Relaxed point defects in SiAl2S2 (P-3m1)

Each is one defect in a periodic cell, named by the atoms that it adds and removes. Nearby atoms may have rearranged, and its site needn't be the most stable one. Unless it was free, the lattice is the bulk crystal's, which may come from another functional.

One interstitial Si atom (Al28S28Si15, charge -4), loosely relaxed in r2SCAN+rVV10:
71
Lattice="-7.2849 -6.3089 0 1.8212 -9.4633 0 -3.6424 0 18.8321" pbc="T T T"
Si -5.361 -13.783 0.363
Si 0.092 -10.662 0.384
Si -3.553 -10.616 0.409
Si -5.383 -7.485 0.388
Si -1.736 -7.492 0.399
Si 0.084 -4.364 0.352
Si -3.55 -4.305 0.404
Al -2.339 -7.049 2.684
Al -5.453 -13.708 2.783
Al -5.055 -7.264 2.776
Al -3.53 -4.638 2.806
Al 0.178 -4.269 2.778
Al -1.698 -1.221 2.811
Al -3.474 -10.644 2.85
S -1.69 -11.764 3.729
S -7.083 -8.452 3.702
S 0.069 -8.522 3.716
S -5.344 -11.657 3.802
S -3.516 -8.617 3.907
S -5.555 -5.295 3.933
S -1.568 -5.245 3.908
Si -7.514 -6.099 5.346
S -1.921 -6.939 7.043
S -3.797 -3.838 7.094
S -3.745 -10.132 7.189
S -7.471 -10.042 7.216
S -2.036 -0.626 7.16
S -5.508 -7.006 7.367
S -5.625 -13.108 7.45
Al -7.446 -5.901 8.146
Al -5.567 -9.183 8.241
Al -3.645 -12.197 8.29
Al -7.569 -12.146 8.285
Al -1.993 -8.979 8.268
Al -3.604 -5.904 8.256
Al -2.077 -2.758 8.251
Al -1.911 -9.622 10.741
Al -7.438 -6.358 10.69
Al -7.521 -12.704 10.78
Al -5.532 -9.555 10.772
Al -3.607 -6.447 10.759
Al -2.006 -3.3 10.751
Al -5.468 -3.231 10.792
S -5.572 -11.71 11.713
S -7.399 -8.512 11.687
S -5.537 -5.416 11.7
S -7.396 -14.833 11.812
S -3.727 -8.562 11.848
S -3.718 -2.234 11.944
S -1.933 -5.358 11.969
S -7.215 -10.639 14.873
S -3.565 -10.631 14.921
S -9.028 -7.484 14.894
S -5.387 -7.49 14.904
S -1.745 -7.497 14.919
S -7.212 -4.309 14.89
S -3.575 -4.34 14.911
Al -9.025 -11.691 15.891
Al -5.401 -11.662 15.902
Al -7.21 -8.54 15.901
Al -3.572 -8.526 15.925
Al -9.014 -5.377 15.901
Al -5.404 -5.381 15.9
Al -3.559 -2.229 15.898
Si -8.995 -11.675 18.302
Si -5.391 -11.665 18.318
Si -7.197 -8.521 18.31
Si -3.548 -8.538 18.344
Si -8.993 -5.377 18.319
Si -5.397 -5.389 18.302
Si -3.544 -2.235 18.314

One interstitial Si atom (Al28S28Si15, charge +1, atomic moments summing to 0.3 μB), relaxed in r2SCAN+rVV10:
71
Lattice="-7.2849 -6.3089 0 1.8212 -9.4633 0 -3.6424 0 18.8321" pbc="T T T"
Si -5.493 -13.445 0.437
Si -0.169 -10.587 0.43
Si -3.605 -10.506 0.522
Si -5.255 -7.564 0.467
Si -1.855 -7.295 0.527
Si -3.662 -4.251 0.51
Si -0.035 -4.24 0.538
Si -7.219 -6.321 0.941
Al -5.449 -13.693 2.892
Al 0.034 -10.496 2.895
Al -5.48 -7.365 2.909
Al -3.625 -10.493 2.977
Al -1.865 -7.346 2.968
Al -3.619 -4.178 2.955
Al 0.028 -4.247 2.973
S -5.432 -11.581 3.92
S -1.791 -11.538 3.915
S -7.281 -8.433 3.882
S -0.011 -8.39 3.861
S -5.433 -5.252 3.877
S -1.824 -5.247 3.937
S -3.656 -8.403 3.958
S -5.473 -13.668 7.123
S -7.289 -10.513 7.123
S -3.65 -10.516 7.124
S -5.47 -7.361 7.123
S -1.826 -7.361 7.123
S -3.65 -4.207 7.121
S -1.827 -1.053 7.125
Al -7.292 -12.618 8.136
Al -3.649 -12.623 8.133
Al -5.469 -9.466 8.136
Al -1.828 -9.467 8.134
Al -7.29 -6.312 8.133
Al -3.648 -6.313 8.133
Al -1.827 -3.16 8.134
Al -7.276 -12.617 10.716
Al -5.455 -9.46 10.716
Al -1.811 -9.462 10.712
Al -7.283 -6.304 10.712
Al -3.639 -6.31 10.713
Al -5.456 -3.154 10.712
Al -1.818 -3.149 10.714
S -7.279 -14.722 11.734
S -5.453 -11.568 11.73
S -7.278 -8.411 11.728
S -3.631 -8.416 11.728
S -5.46 -5.26 11.727
S -1.816 -5.259 11.723
S -3.638 -2.103 11.729
S -7.288 -10.533 14.844
S -5.418 -7.356 14.92
S -3.673 -4.183 14.941
S -3.64 -10.518 15.006
S -9.101 -7.382 14.975
S -1.825 -7.362 15.004
S -7.311 -4.259 14.953
Al -7.233 -8.445 15.83
Al -5.503 -11.595 15.864
Al -9.111 -11.519 15.873
Al -5.467 -5.265 15.927
Al -3.643 -8.408 15.973
Al -9.126 -5.289 15.96
Al -3.637 -2.101 15.971
Si -5.574 -11.665 18.295
Si -9.113 -11.348 18.313
Si -7.095 -8.513 18.257
Si -3.684 -8.364 18.43
Si -9.127 -5.307 18.41
Si -5.488 -5.239 18.363
Si -3.632 -2.135 18.43

One interstitial Si atom (Al28S28Si15, charge -3, atomic moments summing to 0.3 μB), loosely relaxed in r2SCAN+rVV10:
71
Lattice="-7.2849 -6.3089 0 1.8212 -9.4633 0 -3.6424 0 18.8321" pbc="T T T"
Si 0.073 -4.337 0.347
Si -5.372 -13.77 0.357
Si -3.557 -10.603 0.405
Si 0.08 -10.643 0.361
Si -5.391 -7.474 0.379
Si -1.729 -7.476 0.384
Si -3.552 -4.296 0.399
Al -2.4 -7.031 2.651
Al -5.446 -13.712 2.783
Al -5.06 -7.248 2.764
Al -3.54 -4.602 2.8
Al 0.14 -4.275 2.781
Al -1.712 -1.223 2.788
Al -3.487 -10.636 2.858
S -1.696 -11.744 3.737
S -7.088 -8.466 3.652
S 0.051 -8.531 3.693
S -5.369 -11.648 3.79
S -3.528 -8.611 3.908
S -5.527 -5.265 3.891
S -1.594 -5.257 3.901
Si -7.634 -6.122 5.359
S -1.913 -6.989 7.063
S -3.772 -3.872 7.107
S -3.736 -10.162 7.207
S -7.433 -10.105 7.177
S -1.974 -0.644 7.175
S -5.601 -13.203 7.42
S -5.537 -7.006 7.369
Al -5.576 -9.195 8.236
Al -2.015 -2.83 8.246
Al -3.648 -12.252 8.274
Al -7.534 -12.201 8.275
Al -1.969 -9.029 8.265
Al -7.433 -5.941 8.282
Al -3.612 -5.942 8.256
Al -7.49 -12.702 10.786
Al -1.883 -9.589 10.759
Al -5.545 -9.549 10.774
Al -7.431 -6.369 10.796
Al -3.612 -6.424 10.777
Al -1.961 -3.294 10.762
Al -5.469 -3.224 10.793
S -5.559 -11.699 11.725
S -5.518 -5.392 11.738
S -3.725 -8.555 11.828
S -7.387 -8.521 11.759
S -7.398 -14.819 11.864
S -3.697 -2.218 11.912
S -1.914 -5.355 11.963
S -7.213 -10.627 14.874
S -3.567 -10.626 14.901
S -9.025 -7.466 14.902
S -5.396 -7.478 14.895
S -1.754 -7.475 14.915
S -7.212 -4.307 14.89
S -3.573 -4.322 14.904
Al -9.026 -11.667 15.888
Al -5.397 -11.659 15.889
Al -7.212 -8.528 15.893
Al -3.574 -8.52 15.904
Al -9.028 -5.357 15.901
Al -5.397 -5.366 15.883
Al -3.562 -2.21 15.889
Si -9.004 -11.656 18.311
Si -5.398 -11.66 18.311
Si -7.2 -8.502 18.312
Si -3.549 -8.524 18.326
Si -9.002 -5.362 18.322
Si -5.401 -5.372 18.297
Si -3.557 -2.213 18.303

One interstitial S atom (Al28S29Si14, charge +2), loosely relaxed in r2SCAN+rVV10:
71
Lattice="-7.2849 -6.3089 0 1.8212 -9.4633 0 -3.6424 0 18.8321" pbc="T T T"
Si -5.508 -13.536 0.485
Si -3.571 -10.519 0.455
Si -0.054 -10.495 0.454
Si -1.82 -7.226 0.472
Si -3.533 -4.169 0.562
Si 0.19 -4.057 0.648
S -6.095 -6.755 1.219
Al -5.437 -13.509 2.945
Al -3.623 -10.406 2.906
Al 0.041 -10.424 2.911
Al -1.782 -7.213 2.918
Al -3.576 -4.048 3.014
Al 0.046 -4.058 3.098
Al -5.454 -7.113 3.377
S 0.032 -8.3 3.848
S -1.789 -11.395 3.923
S -3.596 -8.283 3.881
S -5.409 -11.421 3.956
S -7.303 -8.272 4.048
S -1.778 -5.142 3.971
S -5.425 -4.964 4.075
S -5.454 -13.646 7.129
S -7.278 -10.487 7.141
S -3.633 -10.49 7.126
S -5.454 -7.335 7.107
S -1.811 -7.341 7.126
S -3.625 -4.179 7.135
S -1.815 -1.023 7.127
Al -7.275 -12.603 8.143
Al -3.631 -12.596 8.141
Al -5.449 -9.441 8.143
Al -1.814 -9.446 8.149
Al -7.277 -6.291 8.141
Al -3.632 -6.291 8.137
Al -1.813 -3.123 8.153
Al -7.268 -12.61 10.716
Al -5.443 -9.44 10.726
Al -1.801 -9.438 10.729
Al -7.268 -6.298 10.721
Al -3.625 -6.292 10.716
Al -5.443 -3.135 10.717
Al -1.794 -3.139 10.73
S -7.261 -14.709 11.74
S -5.447 -11.557 11.723
S -3.622 -8.39 11.739
S -1.8 -5.251 11.729
S -5.448 -5.243 11.724
S -3.62 -2.089 11.744
S -7.263 -8.398 11.75
S -3.65 -4.37 14.742
S -3.759 -10.505 14.807
S -7.304 -10.599 14.865
S -5.449 -7.39 14.925
S -9.135 -7.433 14.967
S -1.774 -7.449 15.065
S -7.332 -4.315 15.058
Al -3.778 -2.24 15.546
Al -7.256 -8.506 15.811
Al -9.122 -11.584 15.859
Al -5.491 -11.613 15.889
Al -3.666 -8.457 15.921
Al -5.427 -5.287 15.896
Al -9.122 -5.408 16.072
Si -4.209 -2.324 17.925
Si -7.151 -8.446 18.243
Si -5.468 -11.593 18.334
Si -9.07 -11.455 18.325
Si -3.668 -8.388 18.378
Si -5.34 -5.096 18.353
Si -9.082 -5.168 18.575
Si -9.397 -8.465 18.788

One interstitial S atom (Al28S29Si14, charge -2), loosely relaxed in r2SCAN+rVV10:
71
Lattice="-7.2849 -6.3089 0 1.8212 -9.4633 0 -3.6424 0 18.8321" pbc="T T T"
Si -5.439 -13.834 0.363
Si -3.612 -10.67 0.379
Si 0.002 -10.668 0.375
Si -5.441 -7.516 0.361
Si -1.788 -7.502 0.357
Si 0.026 -4.355 0.355
Si -3.612 -4.361 0.823
Al -5.473 -13.823 2.78
Al -3.599 -10.653 2.809
Al -5.483 -7.556 2.779
Al -1.776 -7.567 2.775
Al 0.091 -4.389 2.769
Al -1.781 -1.224 2.802
Al -3.594 -4.442 3.676
S -5.384 -11.725 3.788
S -7.276 -8.62 3.785
S 0.025 -8.591 3.771
S -3.639 -8.533 3.777
S -1.552 -5.554 3.804
S -5.65 -5.535 3.812
S -1.785 -11.556 3.868
S -3.559 -4.444 6.02
S -3.739 -10.323 7.032
S -1.742 -7.35 6.983
S -5.589 -7.297 6.998
S -1.844 -0.926 6.968
S -5.456 -13.543 7.058
S -7.326 -10.418 7.065
Al -3.641 -6.08 7.627
Al -7.329 -6.211 8.047
Al -7.307 -12.531 8.051
Al -1.844 -9.405 8.055
Al -5.552 -9.326 8.122
Al -1.697 -2.881 8.148
Al -3.955 -12.253 8.248
S -3.749 -3.555 8.855
Al -3.658 -6.03 10.273
Al -7.274 -12.383 10.632
Al -1.853 -9.288 10.639
Al -7.307 -6.151 10.632
Al -5.53 -9.269 10.72
Al -1.795 -2.828 10.701
Al -3.74 -12.299 10.764
S -3.657 -8.143 11.531
S -5.456 -5.059 11.501
S -1.887 -5.049 11.497
S -7.294 -14.517 11.612
S -7.257 -8.153 11.832
S -3.675 -1.837 11.792
S -5.591 -11.32 11.856
S -3.667 -10.654 14.943
S -7.257 -10.649 14.947
S -1.765 -7.502 14.937
S -5.437 -7.444 14.948
S -7.262 -4.33 14.887
S -3.647 -4.341 14.934
S -9.084 -7.447 14.962
Al -9.092 -11.691 15.9
Al -7.259 -8.529 15.902
Al -3.619 -8.53 15.886
Al -3.633 -2.217 15.893
Al -5.46 -11.738 15.979
Al -9.036 -5.344 15.993
Al -5.484 -5.344 15.982
Si -9.081 -11.715 18.316
Si -7.249 -8.561 18.318
Si -3.618 -8.561 18.299
Si -3.628 -2.234 18.311
Si -5.449 -11.834 18.434
Si -8.967 -5.341 18.449
Si -5.541 -5.336 18.435

One interstitial S atom (Al28S29Si14, charge +1, atomic moments summing to 0.4 μB), loosely relaxed in r2SCAN+rVV10:
71
Lattice="-7.2849 -6.3089 0 1.8212 -9.4633 0 -3.6424 0 18.8321" pbc="T T T"
Si -3.468 -10.568 0.366
Si 0.014 -10.517 0.411
Si -5.542 -13.52 0.505
Si -1.876 -7.352 0.491
Si -3.556 -4.218 0.538
Si -0.065 -4.199 0.461
Si -5.523 -8.763 0.697
S -6.086 -6.665 1.215
Al -3.679 -10.3 2.782
Al -5.42 -13.492 2.949
Al 0.029 -10.395 2.867
Al -1.781 -7.175 2.928
Al 0.094 -3.985 2.878
Al -3.573 -4.022 2.995
Al -5.456 -7.087 3.336
S -1.822 -11.349 3.847
S 0.036 -8.278 3.843
S -5.419 -11.361 3.859
S -3.588 -8.24 3.907
S -1.739 -5.081 3.909
S -7.312 -8.258 3.994
S -5.411 -4.934 4.092
S -5.466 -13.633 7.134
S -7.279 -10.48 7.135
S -3.64 -10.483 7.123
S -5.46 -7.325 7.123
S -1.819 -7.326 7.127
S -3.63 -4.168 7.141
S -1.821 -1.017 7.132
Al -7.286 -12.586 8.144
Al -3.639 -12.586 8.139
Al -5.455 -9.437 8.142
Al -1.822 -9.435 8.139
Al -7.286 -6.278 8.141
Al -3.636 -6.278 8.142
Al -1.811 -3.12 8.148
Al -7.275 -12.594 10.718
Al -5.447 -9.431 10.723
Al -1.81 -9.434 10.719
Al -7.277 -6.287 10.719
Al -3.633 -6.284 10.72
Al -5.453 -3.125 10.715
Al -1.805 -3.126 10.723
S -7.274 -14.699 11.73
S -5.453 -11.544 11.728
S -7.27 -8.39 11.739
S -3.626 -8.386 11.738
S -5.458 -5.233 11.724
S -1.81 -5.237 11.728
S -3.63 -2.081 11.733
S -3.664 -4.334 14.834
S -7.305 -10.603 14.9
S -3.689 -10.545 14.867
S -9.119 -7.425 14.91
S -5.463 -7.436 14.896
S -1.806 -7.45 15.047
S -7.365 -4.335 14.968
Al -3.696 -2.211 15.725
Al -7.283 -8.493 15.839
Al -5.47 -11.655 15.85
Al -9.126 -11.603 15.916
Al -3.677 -8.467 15.946
Al -5.487 -5.331 15.856
Al -9.141 -5.41 16.04
Si -3.806 -2.182 18.126
Si -5.358 -11.678 18.268
Si -7.239 -8.469 18.257
Si -5.502 -5.312 18.294
Si -9.087 -11.451 18.365
Si -3.684 -8.388 18.393
Si -9.133 -5.143 18.542

Al in place of one S atom (Al29S27Si14, charge +1), loosely relaxed in r2SCAN+rVV10:
70
Lattice="-7.2849 -6.3089 0 1.8212 -9.4633 0 -3.6424 0 18.8321" pbc="T T T"
Si -5.442 -13.628 0.426
Si -3.625 -10.478 0.515
Si 0.026 -10.452 0.538
Si -5.438 -7.319 0.525
Si -1.779 -7.324 0.536
Si -3.626 -4.171 0.525
Si 0.016 -4.164 0.521
Al -5.384 -13.578 2.819
Al -3.602 -10.453 2.944
Al -5.435 -7.32 2.957
Al -1.817 -7.268 2.976
Al 0.015 -4.164 2.951
Al -3.616 -4.145 2.96
Al -1.766 -1.037 2.982
S -5.437 -11.533 3.928
S -5.481 -5.178 3.947
S -1.793 -11.501 3.952
S -7.241 -8.371 3.969
S -3.6 -8.355 3.959
S 0.13 -8.286 4.005
S -1.809 -5.187 3.979
Al -6.015 -14.098 6.227
S -3.703 -10.553 6.988
S -7.416 -10.45 7.042
S -5.369 -7.536 6.989
S -1.976 -1.288 7.027
S -1.607 -7.433 7.084
S -3.912 -4.31 7.099
Al -7.321 -6.563 7.808
Al -3.953 -12.585 8.042
Al -3.639 -6.414 8.042
Al -7.123 -12.453 8.096
Al -1.846 -9.566 8.055
Al -5.49 -9.547 8.055
Al -2.028 -3.303 8.093
Al -7.318 -6.369 10.446
Al -5.493 -9.534 10.645
Al -1.873 -9.531 10.618
Al -3.62 -6.399 10.62
Al -1.89 -3.252 10.649
Al -7.277 -12.634 10.682
Al -5.577 -3.194 10.652
S -7.278 -14.797 11.539
S -5.508 -5.349 11.513
S -7.335 -8.44 11.557
S -3.717 -2.181 11.62
S -5.506 -11.601 11.746
S -3.667 -8.477 11.662
S -1.846 -5.341 11.689
S -7.251 -10.474 15.026
S -3.621 -10.489 15.012
S -9.082 -7.338 15.013
S -5.446 -7.323 14.997
S -1.795 -7.329 15.01
S -7.255 -4.169 15.016
S -3.628 -4.168 15.019
Al -9.084 -11.52 15.989
Al -5.436 -11.527 16.025
Al -7.255 -8.365 16.02
Al -3.629 -8.377 15.98
Al -9.076 -5.226 15.989
Al -5.444 -5.225 16.014
Al -3.624 -2.058 16.019
Si -9.09 -11.498 18.43
Si -3.633 -8.371 18.422
Si -9.067 -5.224 18.431
Si -5.431 -11.519 18.479
Si -7.251 -8.362 18.473
Si -5.443 -5.216 18.466
Si -3.623 -2.051 18.471

Al in place of one S atom (Al29S27Si14, charge -1), relaxed in r2SCAN+rVV10:
70
Lattice="-7.2849 -6.3089 0 1.8212 -9.4633 0 -3.6424 0 18.8321" pbc="T T T"
Si -5.465 -13.674 0.463
Si -3.649 -10.523 0.47
Si 0 -10.517 0.472
Si -5.464 -7.363 0.469
Si -1.818 -7.37 0.471
Si -3.645 -4.215 0.475
Si 0.002 -4.212 0.47
Al -5.465 -13.673 2.9
Al -3.646 -10.524 2.909
Al 0 -10.517 2.911
Al -5.464 -7.363 2.908
Al -1.814 -7.369 2.909
Al -3.646 -4.211 2.913
Al 0.006 -4.214 2.911
S -5.463 -11.576 3.911
S -1.824 -11.565 3.887
S -7.286 -8.411 3.883
S -3.642 -8.413 3.879
S 0.009 -8.409 3.909
S -5.473 -5.254 3.904
S -1.82 -5.26 3.881
S -7.344 -10.386 7.049
S -5.457 -7.48 7.017
S -1.942 -7.324 7.039
S -3.523 -4.24 7.032
S -3.55 -10.429 7.057
S -1.929 -1.121 7.065
Al -5.453 -13.662 7.468
Al -7.502 -12.475 8.037
Al -3.384 -12.508 8.066
Al -5.444 -9.528 8.058
Al -1.794 -9.39 8.09
Al -7.309 -6.573 8.072
Al -3.737 -6.312 8.052
Al -1.852 -3.142 8.144
Al -7.359 -12.579 10.618
Al -5.478 -9.472 10.644
Al -3.66 -6.298 10.64
Al -5.36 -3.114 10.637
Al -1.797 -9.453 10.671
Al -7.284 -6.418 10.65
Al -1.83 -3.147 10.742
S -7.249 -14.703 11.638
S -5.451 -11.603 11.599
S -5.488 -5.252 11.628
S -3.645 -8.414 11.659
S -7.26 -8.477 11.796
S -1.878 -5.263 11.757
S -3.61 -2.053 11.797
S -7.279 -10.523 14.979
S -3.648 -10.517 14.974
S -9.104 -7.362 14.981
S -5.462 -7.359 14.975
S -1.819 -7.367 14.967
S -7.282 -4.208 14.972
S -3.647 -4.208 14.976
Al -9.108 -11.568 15.954
Al -5.462 -11.569 15.972
Al -7.282 -8.411 15.964
Al -3.642 -8.409 15.958
Al -9.104 -5.253 15.961
Al -5.466 -5.254 15.97
Al -3.647 -2.1 15.962
Si -9.107 -11.564 18.393
Si -5.463 -11.565 18.411
Si -7.283 -8.411 18.405
Si -3.64 -8.41 18.397
Si -9.104 -5.254 18.399
Si -5.462 -5.256 18.409
Si -3.642 -2.1 18.403

Al in place of one S atom (Al29S27Si14, charge -3), relaxed in r2SCAN+rVV10:
70
Lattice="-7.2849 -6.3089 0 1.8212 -9.4633 0 -3.6424 0 18.8321" pbc="T T T"
Si -3.643 -4.132 0.335
Si -5.422 -13.604 0.39
Si -3.65 -10.423 0.428
Si 0.001 -10.437 0.43
Si -5.468 -7.236 0.37
Si -1.824 -7.228 0.379
Si -0.034 -4.157 0.377
Al -5.448 -13.592 2.817
Al -3.655 -10.427 2.844
Al 0.003 -10.435 2.843
Al -5.464 -7.264 2.804
Al -1.822 -7.256 2.81
Al -3.644 -4.137 2.777
Al -0.01 -4.14 2.81
S -5.477 -11.486 3.836
S -1.829 -11.493 3.822
S -7.273 -8.336 3.821
S -3.64 -8.309 3.827
S -0.003 -8.313 3.825
S -5.454 -5.164 3.831
S -1.833 -5.159 3.841
S -5.467 -7.226 6.961
S -5.465 -13.597 7.117
S -7.283 -10.468 7.207
S -3.687 -10.452 7.206
S -1.831 -0.993 7.217
S -1.799 -7.271 7.267
S -3.692 -4.096 7.266
Al -1.861 -9.426 8.216
Al -5.491 -9.266 8.19
Al -7.224 -6.262 8.17
Al -3.721 -6.276 8.174
Al -1.805 -3.121 8.226
Al -7.18 -12.57 8.297
Al -3.764 -12.554 8.307
Al -5.491 -9.752 10.669
Al -7.194 -6.671 10.718
Al -3.718 -6.659 10.712
Al -7.182 -12.926 10.84
Al -1.86 -9.764 10.76
Al -1.783 -3.425 10.778
Al -5.553 -3.488 10.859
S -7.274 -15.116 11.712
S -1.822 -5.589 11.673
S -3.662 -2.425 11.741
S -7.279 -8.721 11.835
S -3.655 -8.731 11.782
S -5.444 -5.633 11.837
S -5.46 -12.187 12.238
Al -7.285 -3.998 14.374
S -1.946 -7.254 14.938
S -3.525 -4.159 14.934
S -7.279 -10.367 14.99
S -3.575 -10.394 14.999
S -9.175 -7.357 14.96
S -5.451 -7.4 14.953
Al -7.272 -14.571 15.67
Al -5.498 -5.15 15.656
Al -9.042 -11.49 15.917
Al -5.448 -11.506 15.9
Al -7.323 -8.296 15.918
Al -3.657 -2.082 15.926
Al -3.648 -8.342 15.961
Si -9.096 -5.156 18.204
Si -5.475 -5.155 18.194
Si -9.1 -11.483 18.356
Si -5.467 -11.447 18.351
Si -7.284 -8.316 18.358
Si -3.638 -8.32 18.385
Si -3.642 -2.029 18.361

Si in place of one Al atom (Al27S28Si15, charge -1), loosely relaxed in r2SCAN+rVV10:
70
Lattice="-7.2849 -6.3089 0 1.8212 -9.4633 0 -3.6424 0 18.8321" pbc="T T T"
Si -5.474 -13.654 0.4
Si -3.638 -10.49 0.509
Si -0.025 -10.521 0.522
Si -5.489 -7.354 0.456
Si -1.873 -7.331 0.526
Si -3.628 -4.191 0.479
Si -0.022 -4.202 0.463
Si -4.475 -13.081 2.401
Al -3.596 -10.598 2.942
Al -5.498 -7.362 2.891
Al -0.044 -4.239 2.9
Al -3.709 -4.115 2.909
Al -0.025 -10.411 2.981
Al -1.827 -7.395 2.985
S -5.482 -11.62 3.838
S -5.516 -5.24 3.83
S -7.306 -8.427 3.866
S -3.721 -8.407 3.886
S -0.095 -8.404 3.926
S -1.863 -5.235 3.883
S -1.762 -11.545 3.991
S -5.473 -13.72 7.095
S -7.296 -10.562 7.094
S -3.66 -10.56 7.104
S -5.478 -7.403 7.103
S -1.841 -7.404 7.103
S -3.661 -4.253 7.105
S -1.83 -1.103 7.105
Al -7.294 -12.672 8.091
Al -3.661 -12.669 8.103
Al -5.481 -9.512 8.101
Al -1.831 -9.513 8.093
Al -7.299 -6.357 8.102
Al -3.656 -6.359 8.107
Al -1.833 -3.208 8.1
Al -7.291 -12.662 10.671
Al -5.467 -9.508 10.678
Al -1.829 -9.506 10.67
Al -3.648 -6.356 10.682
Al -7.287 -6.346 10.678
Al -5.469 -3.201 10.679
Al -1.822 -3.202 10.677
S -7.292 -14.767 11.686
S -5.47 -11.615 11.688
S -7.287 -8.455 11.687
S -3.647 -8.462 11.693
S -5.464 -5.304 11.698
S -1.824 -5.307 11.692
S -3.645 -2.15 11.683
S -7.277 -10.496 14.947
S -3.65 -10.483 14.991
S -5.454 -7.356 14.969
S -9.108 -7.349 14.969
S -1.831 -7.338 15.003
S -7.274 -4.182 14.955
S -3.642 -4.18 14.958
Al -9.098 -11.519 15.971
Al -5.471 -11.544 15.986
Al -7.282 -8.394 15.977
Al -3.647 -8.384 16.036
Al -9.09 -5.235 15.964
Al -5.457 -5.246 15.965
Al -3.654 -2.079 15.984
Si -9.1 -11.512 18.397
Si -5.476 -11.544 18.415
Si -7.298 -8.388 18.406
Si -5.469 -5.255 18.385
Si -9.084 -5.242 18.387
Si -3.677 -2.083 18.413
Si -3.7 -8.401 18.48

Si in place of one S atom (Al28S27Si15, charge -2), loosely relaxed in r2SCAN+rVV10:
70
Lattice="-7.2849 -6.3089 0 1.8212 -9.4633 0 -3.6424 0 18.8321" pbc="T T T"
Si -3.692 -10.518 0.483
Si -0.027 -10.513 0.487
Si -1.832 -7.384 0.483
Si -5.477 -7.346 0.482
Si -3.675 -4.215 0.485
Si -0.018 -4.216 0.485
Si -5.483 -13.663 0.966
Al -3.654 -10.505 2.906
Al -0.064 -10.524 2.909
Al -5.48 -7.391 2.906
Al -1.855 -7.356 2.905
Al -3.624 -4.233 2.908
Al -0.014 -4.167 2.907
S -1.868 -11.602 3.888
S -7.342 -8.371 3.886
S -3.658 -8.415 3.873
S -1.792 -5.253 3.888
Al -5.47 -13.67 3.952
S -5.483 -11.331 3.986
S -0.215 -8.516 3.981
S -5.277 -5.382 3.976
Si -5.447 -13.663 6.542
S -3.592 -10.455 7.016
S -7.29 -10.432 7.026
S -5.437 -7.416 6.987
S -1.869 -7.342 6.987
S -3.553 -4.227 7.017
S -1.876 -1.092 7.021
Al -3.678 -12.666 7.837
Al -7.207 -12.645 7.831
Al -7.28 -6.236 7.835
Al -5.432 -9.47 7.997
Al -1.808 -9.422 8
Al -3.659 -6.325 7.984
Al -1.813 -3.147 8.039
Al -7.249 -12.614 10.443
Al -5.437 -3.158 10.449
Al -7.254 -6.291 10.454
Al -5.434 -9.456 10.566
Al -1.792 -9.445 10.569
Al -3.629 -6.299 10.558
Al -1.795 -3.148 10.592
S -7.238 -14.703 11.542
S -5.432 -11.582 11.532
S -7.252 -8.385 11.58
S -3.617 -8.399 11.606
S -1.779 -5.277 11.566
S -5.451 -5.243 11.555
S -3.638 -2.104 11.577
S -7.345 -10.533 15.047
S -1.849 -7.361 14.989
S -9.132 -7.323 15.049
S -3.65 -4.216 15.048
S -3.669 -10.488 15.057
S -5.453 -7.379 15.056
S -7.338 -4.22 15.051
Al -5.497 -11.561 16.017
Al -7.313 -8.408 16.002
Al -5.493 -5.255 16.017
Al -3.665 -2.095 16.02
Al -7.361 -14.683 16.099
Al -9.142 -11.617 16.09
Al -3.614 -8.381 16.107
Si -5.494 -11.554 18.438
Si -7.306 -8.407 18.419
Si -5.494 -5.262 18.438
Si -3.655 -2.101 18.442
Si -9.139 -11.693 18.546
Si -3.537 -8.343 18.565
Si -9.246 -5.181 18.555

S in place of one Al atom (Al27S29Si14, charge -1), loosely relaxed in r2SCAN+rVV10:
70
Lattice="-7.2849 -6.3089 0 1.8212 -9.4633 0 -3.6424 0 18.8321" pbc="T T T"
Si -3.62 -10.518 0.429
Si 0.019 -10.512 0.437
Si -1.795 -7.354 0.435
Si 0.016 -4.199 0.447
Si -5.445 -13.665 0.463
Si -5.444 -7.357 0.465
Si -3.621 -4.202 0.452
Al -5.433 -13.656 2.91
Al -3.605 -10.517 2.861
Al 0.032 -10.507 2.873
Al -5.429 -7.354 2.912
Al -1.775 -7.359 2.87
Al -3.608 -4.203 2.892
Al 0.027 -4.194 2.884
S -3.585 -8.418 3.825
S -1.784 -11.554 3.868
S -5.432 -11.533 3.856
S -7.266 -8.4 3.872
S 0.03 -8.411 3.872
S -1.788 -5.254 3.868
S -5.428 -5.239 3.875
S -5.115 -7.461 6.723
S -5.422 -13.426 6.904
S -3.521 -10.448 7.141
S -1.674 -7.301 7.094
S -3.603 -4.164 7.119
S -7.281 -10.388 7.164
S -1.793 -0.973 7.478
Al -3.633 -6.369 7.934
Al -7.119 -12.571 8.03
Al -3.688 -12.591 8.001
Al -5.411 -9.255 8.011
Al -1.878 -9.294 8.23
Al -1.826 -3.195 8.22
S -7.478 -6.787 8.727
Al -3.727 -6.411 10.545
Al -7.325 -12.623 10.62
Al -5.528 -9.437 10.634
Al -5.564 -3.16 10.568
Al -1.96 -9.441 10.783
Al -1.911 -3.224 10.762
Al -7.548 -6.467 10.943
S -5.612 -5.343 11.507
S -5.52 -11.567 11.666
S -1.931 -5.364 11.667
S -3.756 -2.141 11.71
S -7.418 -14.705 11.805
S -3.771 -8.406 11.785
S -7.375 -8.552 11.863
S -7.275 -4.205 14.947
S -3.633 -4.199 14.946
S -7.278 -10.513 14.965
S -3.63 -10.509 14.952
S -9.096 -7.351 14.96
S -5.456 -7.351 14.96
S -1.809 -7.354 14.958
Al -9.103 -11.558 15.949
Al -5.451 -11.561 15.938
Al -3.631 -8.4 15.944
Al -5.453 -5.243 15.946
Al -3.633 -2.093 15.946
Al -7.276 -8.4 15.952
Al -9.096 -5.244 15.957
Si -9.092 -11.559 18.382
Si -5.439 -11.561 18.37
Si -7.266 -8.397 18.386
Si -3.614 -8.399 18.377
Si -9.087 -5.246 18.395
Si -5.444 -5.241 18.378
Si -3.616 -2.089 18.382
